Relaxed structures: I4/mmm TiGa3(101) on R-3m As(0001)

4 cells of TiGa3(101) on 6 of As(0001), with [010] along [1-210]; the film is strained by +3.2% and +0.4% in the plane and −0.7% along its normal. The learned potential PET-MAD placed the film on the substrate, for up to three pairs of terminations. DFT then relaxed up to 6 Å on each side of the interface, with the rest of the substrate held and the rest of the film rigid, and the same atoms of each slab alone.

The interface (48 As, 48 Ga and 16 Ti atoms), relaxed in r2SCAN+rVV10:
112
Lattice="3.7654 0 0 0 19.5653 0 0 0 40.32" pbc="T T F"
As 0.005 0.003 6.914
As 1.887 3.264 6.914
As 0.005 6.525 6.914
As 1.887 9.786 6.914
As 0.005 13.047 6.914
As 1.887 16.308 6.914
As 1.887 1.09 8.208
As 0.004 4.351 8.208
As 1.887 7.612 8.208
As 0.004 10.873 8.208
As 1.887 14.134 8.208
As 0.004 17.395 8.208
As 0.001 2.174 10.506
As 1.883 5.435 10.506
As 0.001 8.696 10.506
As 1.883 11.957 10.506
As 0.001 15.218 10.506
As 1.883 18.479 10.506
As 0 0 11.786
As 1.883 3.261 11.786
As 0 6.522 11.786
As 1.883 9.783 11.786
As 0 13.043 11.786
As 1.883 16.304 11.786
As 1.883 1.087 14.077
As 0 4.348 14.077
As 1.883 7.609 14.077
As 0 10.87 14.077
As 1.883 14.131 14.077
As 0 17.391 14.077
As 1.883 5.476 15.341
As 1.883 18.503 15.349
As 0 2.142 15.403
As 0 8.698 15.436
As 1.883 11.982 15.38
As 0 15.234 15.373
As 1.882 9.792 17.357
As 3.764 19.254 17.417
As 1.882 3.381 17.799
As 3.764 6.529 18.123
As 0 13.036 18.122
As 1.882 0.996 18.35
As 3.765 10.737 18.906
As 1.882 7.904 18.996
As 1.881 16.354 19.263
As 3.764 3.53 19.486
As 1.883 13.813 19.729
As 3.765 18.78 20.38
Ga 3.765 5.959 20.732
Ga 1.881 1.217 20.856
Ga 1.882 10.713 20.91
Ga 3.764 15.692 20.901
Ti 3.764 12.876 21.584
Ti 1.881 7.917 21.686
Ti 1.882 17.638 21.69
Ti 3.764 3.02 21.869
Ga 1.882 5.099 22.406
Ga 3.764 9.892 22.451
Ga 3.763 0.3 22.702
Ga 1.881 14.842 22.663
Ga 1.881 12.042 23.343
Ga 3.764 7.206 23.394
Ga 1.882 2.404 23.548
Ga 3.764 16.914 23.46
Ga 3.764 4.446 24.243
Ga 1.881 9.258 24.226
Ga 3.764 14.071 24.278
Ga 1.881 18.978 24.279
Ti 3.764 1.511 25.143
Ti 1.881 6.426 25.097
Ti 3.764 11.299 25.107
Ti 1.881 16.18 25.144
Ga 1.881 3.608 26.001
Ga 3.764 8.467 25.977
Ga 1.881 13.335 25.981
Ga 3.764 18.241 25.993
Ga 1.881 0.726 26.827
Ga 3.764 5.617 26.827
Ga 1.881 10.509 26.827
Ga 3.764 15.4 26.827
Ga 3.764 2.793 27.68
Ga 1.881 7.685 27.68
Ga 3.764 12.576 27.68
Ga 1.881 17.467 27.68
Ti 1.881 4.854 28.542
Ti 3.764 9.746 28.542
Ti 1.881 14.637 28.542
Ti 3.764 19.528 28.542
Ga 1.881 2.023 29.397
Ga 3.764 6.914 29.397
Ga 1.881 11.806 29.397
Ga 3.764 16.697 29.397
Ga 0.002 4.03 30.242
Ga 1.885 8.921 30.242
Ga 0.002 13.813 30.242
Ga 1.885 18.704 30.242
Ga 3.763 1.21 31.01
Ga 1.88 6.102 31.01
Ga 3.763 10.993 31.01
Ga 1.88 15.884 31.01
Ti 1.88 3.303 31.987
Ti 3.762 8.194 31.987
Ti 1.88 13.085 31.987
Ti 3.762 17.977 31.987
Ga 1.878 0.285 32.877
Ga 3.761 5.176 32.877
Ga 1.878 10.067 32.877
Ga 3.761 14.959 32.877
Ga 3.764 1.937 33.493
Ga 1.881 6.829 33.493
Ga 3.764 11.72 33.493
Ga 1.881 16.611 33.493

The strained slab of I4/mmm TiGa3(101) alone (48 Ga and 16 Ti atoms), relaxed in r2SCAN+rVV10:
64
Lattice="3.7654 0 0 0 19.5653 0 0 0 25.6" pbc="T T F"
Ga 1.882 1.386 6.481
Ga 3.765 6.28 6.479
Ga 1.882 11.171 6.479
Ga 3.765 16.063 6.48
Ti 0 3.149 7.32
Ti 1.883 8.041 7.319
Ti 0 12.932 7.32
Ti 1.883 17.824 7.32
Ga 0 0.226 7.823
Ga 1.882 5.118 7.821
Ga 0 10.009 7.821
Ga 1.882 14.9 7.82
Ga 1.883 2.329 8.995
Ga 0 7.219 8.994
Ga 1.883 12.109 8.995
Ga 0 17.002 8.995
Ga 3.765 4.441 9.749
Ga 1.882 9.332 9.749
Ga 3.765 14.223 9.749
Ga 1.882 19.115 9.749
Ti 0 1.564 10.681
Ti 1.883 6.455 10.681
Ti 0 11.346 10.681
Ti 1.883 16.238 10.681
Ga 1.882 3.689 11.508
Ga 0 8.58 11.507
Ga 1.882 13.471 11.507
Ga 0 18.362 11.508
Ga 1.883 0.822 12.379
Ga 0 5.713 12.379
Ga 1.883 10.604 12.379
Ga 0 15.496 12.379
Ga 0 2.889 13.232
Ga 1.883 7.78 13.232
Ga 0 12.672 13.232
Ga 1.883 17.563 13.232
Ti 0 0.059 14.094
Ti 1.882 4.95 14.094
Ti 0 9.842 14.094
Ti 1.882 14.733 14.094
Ga 1.883 2.119 14.95
Ga 0 7.01 14.95
Ga 1.883 11.902 14.95
Ga 0 16.793 14.95
Ga 0.003 4.126 15.794
Ga 1.886 9.017 15.794
Ga 0.003 13.909 15.794
Ga 1.886 18.8 15.794
Ga 3.764 1.306 16.562
Ga 1.881 6.198 16.562
Ga 3.764 11.089 16.562
Ga 1.881 15.98 16.562
Ti 1.881 3.399 17.539
Ti 3.764 8.29 17.539
Ti 1.881 13.181 17.539
Ti 3.764 18.073 17.539
Ga 1.879 0.381 18.429
Ga 3.762 5.272 18.429
Ga 1.879 10.163 18.429
Ga 3.762 15.055 18.429
Ga 3.765 2.033 19.046
Ga 1.882 6.924 19.046
Ga 3.765 11.816 19.046
Ga 1.882 16.707 19.046

The interface (48 As, 48 Ga and 16 Ti atoms), relaxed in r2SCAN+rVV10:
112
Lattice="3.7654 0 0 0 19.5653 0 0 0 40.32" pbc="T T F"
As 0.005 0.003 6.707
As 1.887 3.264 6.707
As 0.005 6.525 6.707
As 1.887 9.786 6.707
As 0.005 13.047 6.707
As 1.887 16.308 6.707
As 1.887 1.09 8
As 0.004 4.351 8
As 1.887 7.612 8
As 0.004 10.873 8
As 1.887 14.134 8
As 0.004 17.395 8
As 0.001 2.174 10.298
As 1.883 5.435 10.298
As 0.001 8.696 10.298
As 1.883 11.957 10.298
As 0.001 15.218 10.298
As 1.883 18.479 10.298
As 0 0 11.578
As 1.883 3.261 11.578
As 0 6.522 11.578
As 1.883 9.783 11.578
As 0 13.043 11.578
As 1.883 16.304 11.578
As 1.883 1.087 13.87
As 0 4.348 13.87
As 1.883 7.609 13.87
As 0 10.87 13.87
As 1.883 14.131 13.87
As 0 17.391 13.87
As 1.883 5.428 15.106
As 1.883 18.491 15.137
As 0 8.704 15.171
As 1.883 11.96 15.167
As 0 15.222 15.162
As 0 2.081 15.255
As 0 0.024 17.31
As 1.883 3.358 17.325
As 0 6.503 17.282
As 1.882 9.695 17.31
As 1.883 15.655 18.019
As 3.765 12.786 18.232
As 1.883 1.138 18.486
As 0 4.413 18.645
As 1.882 7.555 18.574
As 3.765 10.438 18.945
As 0 16.933 19.063
As 1.882 13.696 19.672
Ga 1.883 0.828 21.086
Ga 0 5.507 21.1
Ga 1.883 10.369 21.074
Ga 0 15.536 21.126
Ga 0 2.482 21.804
Ga 1.883 7.223 21.779
Ga 0 12.041 21.933
Ga 1.883 17.202 21.926
Ti 1.883 14.056 22.442
Ti 1.883 4.309 22.742
Ti 0 9.155 22.732
Ti 0 19.076 22.694
Ga 1.883 1.512 23.64
Ga 0 6.363 23.615
Ga 1.883 11.221 23.639
Ga 0 16.191 23.624
Ga 1.883 8.432 24.444
Ga 0 13.406 24.35
Ga 1.883 18.298 24.445
Ga 0 3.554 24.454
Ga 0.001 0.72 25.291
Ga 1.883 5.601 25.287
Ga 0.001 10.505 25.298
Ga 1.883 15.369 25.268
Ti 0 7.675 26.15
Ti 1.883 12.578 26.113
Ti 0 17.445 26.127
Ti 1.883 2.777 26.165
Ga 0.001 4.834 27.014
Ga 1.884 9.725 27.014
Ga 0.001 14.617 27.014
Ga 1.884 19.508 27.014
Ga 3.765 2.008 27.859
Ga 1.882 6.899 27.859
Ga 3.765 11.791 27.859
Ga 1.882 16.682 27.859
Ga 1.882 4.075 28.712
Ga 3.765 8.966 28.712
Ga 1.882 13.858 28.712
Ga 3.765 18.749 28.712
Ti 1.881 1.265 29.552
Ti 3.763 6.156 29.552
Ti 1.881 11.048 29.552
Ti 3.763 15.939 29.552
Ga 0 3.285 30.463
Ga 1.883 8.177 30.463
Ga 0 13.068 30.463
Ga 1.883 17.959 30.463
Ga 0 0.454 31.204
Ga 1.883 5.346 31.204
Ga 0 10.237 31.204
Ga 1.883 15.128 31.204
Ga 1.88 2.666 32.296
Ga 3.763 7.557 32.296
Ga 1.88 12.448 32.296
Ga 3.763 17.34 32.296
Ti 3.764 4.64 32.907
Ti 1.881 9.532 32.907
Ti 3.764 14.423 32.907
Ti 1.881 19.314 32.907
Ga 3.762 1.592 33.69
Ga 1.879 6.483 33.69
Ga 3.762 11.375 33.69
Ga 1.879 16.266 33.69

The strained slab of I4/mmm TiGa3(101) alone (48 Ga and 16 Ti atoms), relaxed in r2SCAN+rVV10:
64
Lattice="3.7654 0 0 0 19.5653 0 0 0 25.6" pbc="T T F"
Ga 1.884 0.823 6.506
Ga 0.002 5.714 6.507
Ga 1.884 10.606 6.507
Ga 0.002 15.497 6.506
Ga 0.002 2.415 7.147
Ga 1.884 7.306 7.147
Ga 0.002 12.198 7.147
Ga 1.884 17.089 7.147
Ti 1.884 4.29 8.017
Ti 0.002 9.182 8.017
Ti 1.884 14.073 8.017
Ti 0.002 18.965 8.017
Ga 1.884 1.448 9.005
Ga 0.002 6.34 9.005
Ga 1.884 11.231 9.005
Ga 0.002 16.122 9.005
Ga 0.002 3.535 9.776
Ga 1.884 8.426 9.776
Ga 0.002 13.318 9.777
Ga 1.884 18.209 9.776
Ga 0.002 0.639 10.627
Ga 1.885 5.53 10.627
Ga 0.002 10.422 10.627
Ga 1.885 15.313 10.627
Ti 1.884 2.717 11.494
Ti 0.001 7.608 11.494
Ti 1.884 12.499 11.494
Ti 0.001 17.391 11.494
Ga 0.003 4.766 12.367
Ga 1.885 9.658 12.367
Ga 0.003 14.549 12.367
Ga 1.885 19.44 12.367
Ga 0.001 1.94 13.212
Ga 1.884 6.832 13.212
Ga 0.001 11.723 13.212
Ga 1.884 16.614 13.212
Ga 1.884 4.008 14.065
Ga 0.001 8.899 14.065
Ga 1.884 13.79 14.065
Ga 0.001 18.682 14.065
Ti 1.882 1.197 14.905
Ti 0 6.089 14.905
Ti 1.882 10.98 14.905
Ti 0 15.871 14.905
Ga 0.002 3.218 15.816
Ga 1.885 8.109 15.816
Ga 0.002 13 15.816
Ga 1.885 17.892 15.816
Ga 0.002 0.387 16.557
Ga 1.885 5.278 16.557
Ga 0.002 10.169 16.557
Ga 1.885 15.061 16.557
Ga 1.882 2.598 17.649
Ga 3.765 7.489 17.649
Ga 1.882 12.381 17.649
Ga 3.765 17.272 17.649
Ti 0 4.573 18.26
Ti 1.883 9.464 18.26
Ti 0 14.355 18.26
Ti 1.883 19.247 18.26
Ga 3.764 1.524 19.044
Ga 1.881 6.416 19.044
Ga 3.764 11.307 19.044
Ga 1.881 16.198 19.044
